Relaxed structures: F-43m ZnS(100) on Cmc21 Rb2Se3(010)

4 cells of ZnS(100) on 1 of Rb2Se3(010), with [01-1] along [100]; the film is strained by +3.8% and +2.8% in the plane and −4.1% along its normal. The learned potential PET-MAD placed the film on the substrate, for up to three pairs of terminations. DFT then relaxed up to 6 Å on each side of the interface, with the rest of the substrate held and the rest of the film rigid, and the same atoms of each slab alone.

The interface (20 Rb, 28 S, 30 Se and 28 Zn atoms), relaxed in r2SCAN+rVV10:
106
Lattice="7.8077 0 0 0 7.8804 0 0 0 57.6" pbc="T T F"
Rb 3.898 7.725 7.083
Rb 7.802 2.422 7.168
Se 1.888 5.146 7.818
Se 5.915 5.154 7.816
Se 0.001 6.529 8.289
Se 3.9 2.616 9.155
Se 2.006 1.231 9.66
Se 5.792 1.229 9.667
Rb 3.905 6.131 10.45
Rb 7.804 3.982 10.649
Rb 0 0 12.321
Rb 3.904 2.221 12.54
Se 2.034 5.165 13.246
Se 5.774 5.165 13.246
Se 3.904 6.556 13.775
Se 0 2.616 14.592
Se 1.87 1.224 15.121
Se 5.938 1.224 15.121
Rb 0 6.161 15.827
Rb 3.904 3.94 16.046
Rb 3.904 0 17.73
Rb 0 2.221 17.949
Se 1.87 5.165 18.655
Se 5.938 5.165 18.655
Se 0 6.556 19.184
Se 3.904 2.616 20.001
Se 2.034 1.224 20.53
Se 5.774 1.224 20.53
Rb 3.904 6.161 21.236
Rb 0 3.94 21.455
Rb 0 0 23.139
Rb 3.904 2.221 23.358
Se 2.034 5.165 24.064
Se 5.774 5.165 24.064
Se 3.904 6.556 24.593
Se 0 2.616 25.41
Se 1.87 1.224 25.939
Se 5.938 1.224 25.939
Rb 0 6.161 26.645
Rb 3.904 3.94 26.864
Rb 3.867 0.009 28.55
Rb 0.001 2.242 28.746
Se 1.909 5.16 29.459
Se 5.938 5.201 29.52
Se 0.05 6.57 29.974
Se 3.831 2.63 30.886
Se 2.022 1.173 31.29
Se 5.754 1.227 31.36
Rb 0.054 3.987 32.187
Rb 3.866 6.089 32.203
Zn 5.744 1.268 33.75
S 5.774 3.286 34.769
S 5.79 7.135 34.779
S 1.885 7.297 34.838
S 1.881 3.092 34.859
Zn 1.869 5.198 35.347
Zn 3.898 3.133 36.109
Zn 7.66 3.121 36.11
Zn 3.898 7.278 36.107
Zn 7.679 7.28 36.099
S 3.824 5.203 37.394
S 7.745 5.202 37.391
S 3.85 1.264 37.494
S 7.723 1.258 37.496
Zn 1.884 1.262 38.739
Zn 1.88 5.201 38.74
Zn 5.785 5.202 38.721
Zn 5.785 1.26 38.763
S 1.882 3.232 40.021
S 5.786 3.232 40.021
S 1.882 7.172 40.021
S 5.786 7.172 40.021
Zn 3.834 3.231 41.32
Zn 7.738 3.231 41.32
Zn 3.834 7.172 41.32
Zn 7.738 7.172 41.32
S 3.834 1.262 42.596
S 7.737 1.262 42.596
S 3.834 5.202 42.596
S 7.737 5.202 42.596
Zn 1.882 1.261 43.894
Zn 5.786 1.261 43.894
Zn 1.882 5.201 43.894
Zn 5.786 5.201 43.894
S 1.882 3.232 45.17
S 5.786 3.232 45.17
S 1.882 7.172 45.17
S 5.786 7.172 45.17
Zn 3.834 3.233 46.445
Zn 7.738 7.174 46.445
Zn 7.738 3.233 46.465
Zn 3.834 7.173 46.465
S 3.831 1.275 47.74
S 7.734 1.252 47.741
S 3.83 5.192 47.741
S 7.735 5.215 47.74
Zn 1.879 1.265 49.051
Zn 5.782 1.265 49.052
Zn 1.878 5.205 49.052
Zn 5.783 5.205 49.051
S 1.709 3.235 50.375
S 5.948 3.236 50.378
S 2.044 7.176 50.378
S 5.613 7.175 50.375
Zn 3.828 3.233 50.538
Zn 7.732 7.174 50.538

The strained slab of F-43m ZnS(100) alone (28 S and 28 Zn atoms), relaxed in r2SCAN+rVV10:
56
Lattice="7.8077 0 0 0 7.8804 0 0 0 30.24" pbc="T T F"
Zn 5.789 1.265 7.183
Zn 1.888 5.205 7.184
S 1.889 3.08 7.335
S 5.791 3.388 7.332
S 5.793 7.021 7.333
S 1.887 7.327 7.334
Zn 3.842 3.231 8.669
Zn 7.744 3.231 8.667
Zn 3.841 7.17 8.667
Zn 7.744 7.171 8.669
S 3.854 1.261 9.969
S 7.733 1.262 9.969
S 3.83 5.202 9.969
S 7.758 5.201 9.97
Zn 1.89 1.261 11.253
Zn 5.794 1.261 11.274
Zn 1.891 5.201 11.274
Zn 5.794 5.201 11.253
S 1.889 3.231 12.54
S 5.793 3.231 12.54
S 1.889 7.171 12.54
S 5.793 7.171 12.54
Zn 3.841 3.231 13.838
Zn 7.745 3.231 13.838
Zn 3.841 7.171 13.838
Zn 7.745 7.171 13.838
S 3.841 1.261 15.115
S 7.745 1.261 15.115
S 3.841 5.201 15.115
S 7.745 5.201 15.115
Zn 1.889 1.26 16.413
Zn 5.793 1.26 16.413
Zn 1.889 5.201 16.413
Zn 5.793 5.201 16.413
S 1.889 3.231 17.689
S 5.793 3.231 17.689
S 1.889 7.171 17.689
S 5.793 7.171 17.689
Zn 3.841 3.232 18.963
Zn 7.745 3.232 18.983
Zn 3.841 7.172 18.983
Zn 7.745 7.173 18.963
S 3.838 1.274 20.259
S 7.742 1.251 20.259
S 3.838 5.191 20.259
S 7.742 5.215 20.259
Zn 1.887 1.264 21.57
Zn 5.79 1.264 21.571
Zn 1.886 5.204 21.571
Zn 5.791 5.204 21.57
S 1.717 3.234 22.894
S 5.956 3.235 22.897
S 2.052 7.176 22.897
S 5.62 7.174 22.894
Zn 3.836 3.232 23.057
Zn 7.74 7.173 23.057

The interface (20 Rb, 28 S, 30 Se and 28 Zn atoms), relaxed in r2SCAN+rVV10:
106
Lattice="7.8077 0 0 0 7.8804 0 0 0 60.48" pbc="T T F"
Rb 3.898 7.725 7.472
Rb 7.802 2.422 7.556
Se 1.888 5.146 8.206
Se 5.915 5.154 8.204
Se 0.001 6.529 8.677
Se 3.9 2.616 9.543
Se 2.006 1.231 10.048
Se 5.792 1.229 10.055
Rb 3.905 6.131 10.838
Rb 7.804 3.982 11.037
Rb 0 0 12.71
Rb 3.904 2.221 12.929
Se 2.034 5.165 13.635
Se 5.774 5.165 13.635
Se 3.904 6.556 14.163
Se 0 2.616 14.98
Se 1.87 1.224 15.509
Se 5.938 1.224 15.509
Rb 0 6.161 16.215
Rb 3.904 3.94 16.434
Rb 3.904 0 18.119
Rb 0 2.221 18.338
Se 1.87 5.165 19.044
Se 5.938 5.165 19.044
Se 0 6.556 19.572
Se 3.904 2.616 20.389
Se 2.034 1.224 20.918
Se 5.774 1.224 20.918
Rb 3.904 6.161 21.624
Rb 0 3.94 21.843
Rb 0 0 23.527
Rb 3.904 2.221 23.747
Se 2.034 5.165 24.452
Se 5.774 5.165 24.452
Se 3.904 6.556 24.981
Se 0 2.616 25.798
Se 1.87 1.224 26.327
Se 5.938 1.224 26.327
Rb 0 6.161 27.033
Rb 3.904 3.94 27.252
Rb 3.904 0.015 28.939
Rb 0.067 2.2 29.195
Se 1.864 5.203 29.891
Se 5.917 5.189 29.851
Se 7.779 6.591 30.384
Se 3.991 2.548 31.258
Se 5.824 1.126 31.751
Se 2.107 1.383 32.064
Rb 3.833 6.249 32.458
Rb 7.664 3.958 32.561
S 4.583 3.517 34.511
S 0.593 7.025 34.453
Zn 3.053 3.343 36.053
Zn 6.931 7.249 36.054
Zn 2.062 7.265 36.057
Zn 5.976 3.359 36.176
S 6.484 1.343 37.242
S 2.57 1.357 37.207
S 2.574 5.306 37.282
S 6.48 5.321 37.334
Zn 4.518 1.32 38.556
Zn 0.632 1.391 38.562
Zn 0.638 5.285 38.602
Zn 4.511 5.325 38.601
S 4.527 3.312 39.842
S 0.628 3.325 39.87
S 0.631 7.29 39.853
S 4.526 7.278 39.877
Zn 2.578 3.331 41.156
Zn 6.482 3.331 41.156
Zn 2.578 7.271 41.156
Zn 6.482 7.271 41.156
S 2.578 1.361 42.433
S 6.482 1.361 42.433
S 2.578 5.301 42.433
S 6.482 5.301 42.433
Zn 0.626 1.361 43.731
Zn 4.53 1.361 43.731
Zn 0.626 5.301 43.731
Zn 4.53 5.301 43.731
S 0.626 3.331 45.007
S 4.53 3.331 45.007
S 0.626 7.271 45.007
S 4.53 7.271 45.007
Zn 2.578 3.331 46.306
Zn 6.482 3.331 46.306
Zn 2.578 7.271 46.306
Zn 6.482 7.271 46.306
S 2.575 1.362 47.564
S 6.478 1.361 47.598
S 2.575 5.301 47.598
S 6.479 5.302 47.564
Zn 0.653 1.364 48.876
Zn 4.497 1.363 48.875
Zn 0.593 5.303 48.875
Zn 4.557 5.304 48.876
S 0.62 3.334 50.167
S 4.526 3.334 50.167
S 0.622 7.274 50.167
S 4.524 7.274 50.167
Zn 6.479 2.846 51.367
Zn 2.574 3.822 51.365
Zn 2.575 6.786 51.367
Zn 6.478 7.762 51.365
S 6.476 1.362 52.948
S 2.572 5.302 52.948

The strained slab of F-43m ZnS(100) alone (28 S and 28 Zn atoms), relaxed in r2SCAN+rVV10:
56
Lattice="7.8077 0 0 0 7.8804 0 0 0 32" pbc="T T F"
S 4.544 3.328 6.778
S 0.642 7.267 6.779
Zn 3.068 3.343 8.365
Zn 6.014 3.342 8.373
Zn 2.114 7.285 8.373
Zn 6.973 7.282 8.366
S 2.592 1.372 9.553
S 6.498 1.37 9.551
S 2.595 5.31 9.551
S 6.495 5.311 9.552
Zn 4.545 1.338 10.857
Zn 0.641 1.395 10.861
Zn 0.641 5.278 10.856
Zn 4.545 5.337 10.861
S 4.545 3.338 12.123
S 0.641 7.277 12.122
S 0.641 3.337 12.151
S 4.545 7.279 12.152
Zn 2.594 3.336 13.431
Zn 6.497 3.336 13.431
Zn 2.594 7.277 13.431
Zn 6.497 7.277 13.431
S 2.593 1.367 14.707
S 6.497 1.367 14.707
S 2.593 5.307 14.707
S 6.497 5.307 14.707
Zn 0.642 1.366 16.005
Zn 4.545 1.366 16.005
Zn 0.642 5.306 16.005
Zn 4.545 5.306 16.005
S 0.642 3.337 17.281
S 4.545 3.337 17.281
S 0.642 7.277 17.281
S 4.545 7.277 17.281
Zn 2.594 3.336 18.58
Zn 6.497 3.336 18.58
Zn 2.594 7.277 18.58
Zn 6.497 7.277 18.58
S 2.591 1.367 19.838
S 6.495 5.307 19.838
S 6.494 1.367 19.872
S 2.59 5.307 19.872
Zn 4.512 1.369 21.149
Zn 0.608 5.309 21.149
Zn 0.669 1.37 21.15
Zn 4.573 5.31 21.15
S 0.635 3.34 22.441
S 4.542 3.34 22.442
S 0.638 7.28 22.442
S 4.539 7.28 22.441
Zn 6.494 2.852 23.641
Zn 2.59 3.828 23.64
Zn 2.591 6.792 23.641
Zn 6.494 7.768 23.64
S 6.492 1.368 25.222
S 2.588 5.308 25.222
